Relaxed surfaces of MoB (I41/amd)

Miller indices refer to the conventional cell with roughly a = 3.1 Å, c = 16.9 Å. A slab's termination, or an adsorbate's site, needn't be the most stable one. Unless it was free, the lattice is the bulk crystal's, which may come from another functional.

A (001) slab (8 B and 8 Mo atoms), relaxed in PBEsol:
16
Lattice="3.1023 0 0 0 3.1023 0 0 0 30.4335" pbc="T T F"
B 1.551 2.327 7.542
Mo 0 0.776 7.949
Mo 1.551 2.327 9.797
B 0 0.776 10.462
B 1.551 0.776 11.516
Mo 0 2.327 12.213
Mo 1.551 0.776 14.001
B 0 2.327 14.704
B 0 0.776 15.729
Mo 1.551 2.327 16.432
Mo 0 0.776 18.22
B 1.551 2.327 18.917
B 0 2.327 19.971
Mo 1.551 0.776 20.636
Mo 0 2.327 22.484
B 1.551 0.776 22.892

A (112) slab (20 B and 20 Mo atoms), relaxed in PBEsol:
40
Lattice="4.3873 0 0 0 8.7221 0 0 0 23.875" pbc="T T F"
B 3.855 1.27 7.347
B 2.726 5.632 7.347
Mo 1.658 1.873 7.644
Mo 0.536 6.234 7.644
B 1.668 4.268 7.72
B 0.526 8.629 7.72
Mo 3.842 3.598 7.948
Mo 2.739 7.959 7.948
B 1.651 0.616 9.42
B 0.543 4.977 9.42
Mo 3.866 1.304 9.645
Mo 2.715 5.665 9.645
Mo 1.66 3.032 9.988
Mo 0.534 7.393 9.988
B 3.85 3.715 10.198
B 2.731 8.076 10.198
B 3.835 0.077 11.551
B 2.746 4.438 11.551
Mo 1.639 0.767 11.706
Mo 0.554 5.128 11.706
Mo 3.833 2.49 12.169
Mo 2.748 6.852 12.169
B 1.641 3.181 12.324
B 0.552 7.542 12.324
B 0.538 3.904 13.677
B 1.656 8.265 13.677
Mo 3.854 0.225 13.887
Mo 2.727 4.586 13.887
Mo 1.672 1.953 14.23
Mo 0.521 6.314 14.23
B 3.844 2.642 14.456
B 2.737 7.003 14.456
Mo 0.545 4.02 15.927
Mo 1.648 8.381 15.927
Mo 3.851 1.385 16.231
B 2.719 3.351 16.155
Mo 2.73 5.746 16.231
B 3.861 7.712 16.155
B 1.661 1.987 16.528
B 0.532 6.348 16.528

A (110) slab (20 B and 20 Mo atoms), relaxed in PBEsol:
40
Lattice="4.3873 0 0 -2.1936 8.4418 0 0 0 24.4514" pbc="T T F"
B 1.668 0.583 7.319
B -0.571 3.638 7.319
Mo 3.839 1.264 7.468
Mo 1.645 2.957 7.468
B 2.76 4.858 8.04
B 0.53 7.805 8.04
Mo 0.551 5.41 8.426
Mo -1.648 7.252 8.426
B 3.828 0.503 9.515
Mo 1.665 1.255 9.527
Mo -0.568 2.966 9.527
B 1.656 3.718 9.515
B 0.546 4.744 10.551
Mo 2.75 5.437 10.559
Mo 0.541 7.226 10.559
B -1.643 7.919 10.551
B 1.644 0.514 11.7
Mo 3.842 1.226 11.691
Mo 1.642 2.995 11.691
B -0.547 3.706 11.7
B 2.741 4.735 12.751
Mo 0.551 5.447 12.76
Mo -1.648 7.216 12.76
B 0.55 7.927 12.751
B 3.837 0.523 13.901
Mo 1.653 1.216 13.892
Mo -0.556 3.005 13.892
B 1.647 3.698 13.901
B 0.538 4.724 14.936
Mo 2.761 5.476 14.924
Mo 0.529 7.187 14.924
B -1.635 7.938 14.936
Mo 3.841 1.189 16.025
Mo 1.643 3.032 16.025
B 1.663 0.637 16.411
B -0.566 3.584 16.411
Mo 0.549 5.485 16.983
Mo -1.646 7.178 16.983
B 2.764 4.804 17.132
B 0.526 7.859 17.132

A (105) slab (20 B and 20 Mo atoms), relaxed in PBEsol:
40
Lattice="3.1023 0 0 -1.5511 11.4636 0 0 0 25.5572" pbc="T T F"
B 2.327 2.717 7.514
B 0.776 7.962 7.873
B -0.775 8.625 8.045
Mo 0.776 10.219 8.042
Mo 0.776 1.168 8.055
Mo 0.776 3.97 8.501
Mo -0.775 6.397 8.539
B 2.327 2.445 9.227
B 2.327 0.628 9.613
B 0.776 5.87 10.106
Mo 0.776 8.204 10.168
Mo -0.776 10.521 10.242
Mo 0.776 1.911 10.796
Mo 2.327 4.273 10.797
B -0.775 6.628 10.793
B 2.327 0.345 11.447
B 0.775 10.006 11.87
B 0.776 3.735 12.441
Mo 0.776 6.064 12.424
Mo -0.776 8.434 12.481
Mo 2.327 2.171 13.133
B 2.327 4.5 13.116
Mo -0.775 11.265 13.077
B 0.776 9.693 13.687
B 0.775 7.89 14.11
B 0.775 1.608 14.764
Mo 0.776 3.962 14.76
Mo -0.776 6.324 14.761
Mo -0.775 9.178 15.316
Mo 2.327 0.031 15.39
B 2.327 2.365 15.451
B 0.776 7.608 15.944
B 0.775 5.791 16.33
Mo 0.775 1.838 17.019
Mo 2.327 4.265 17.056
Mo -0.776 7.067 17.502
Mo 0.775 9.48 17.516
B -0.776 11.074 17.512
B 2.327 0.273 17.684
B 0.775 5.518 18.043

A (114) slab (24 B and 24 Mo atoms), relaxed in PBEsol:
48
Lattice="4.3873 0 0 2.1936 9.5138 0 0 0 25.7838" pbc="T T F"
B 4.908 3.017 7.395
Mo 1.614 0.983 7.601
B 3.859 1.629 7.708
Mo 2.699 3.549 7.809
B 6.049 7.233 8.283
B 2.733 5.859 8.378
Mo 4.94 5.157 8.476
Mo 3.864 7.783 8.703
B 2.749 1.911 9.26
Mo 6.049 9.375 9.301
Mo 4.904 2.551 9.642
B 1.651 0.504 9.726
B 3.846 6.183 10.216
Mo 2.739 4.144 10.355
Mo 1.677 6.794 10.565
B 4.926 4.763 10.687
B 0.54 0.883 11.155
Mo 3.847 8.364 11.345
Mo 2.742 1.531 11.504
B 6.038 9.002 11.631
B 1.645 5.16 12.153
Mo 4.942 3.124 12.35
Mo 3.842 5.784 12.491
B 2.748 3.748 12.665
B 4.942 9.415 13.119
Mo 6.035 7.379 13.293
Mo 0.554 0.525 13.434
B 3.839 8.003 13.631
B 3.845 4.16 14.152
Mo 2.742 2.118 14.28
Mo 1.653 4.798 14.439
B 4.928 2.766 14.629
B 2.733 8.399 15.097
Mo 3.87 6.368 15.219
Mo 4.933 9.018 15.428
B 1.652 6.98 15.569
Mo 0.517 1.098 16.141
B 1.651 3.145 16.058
B 2.749 1.737 16.524
Mo 3.855 3.787 16.483
Mo 1.67 5.379 17.081
Mo 2.747 8.006 17.308
B 4.927 7.303 17.404
B 3.855 5.93 17.5
Mo 2.699 0.099 17.975
B 3.859 2.02 18.076
Mo 1.614 2.665 18.183
B 0.521 0.632 18.389
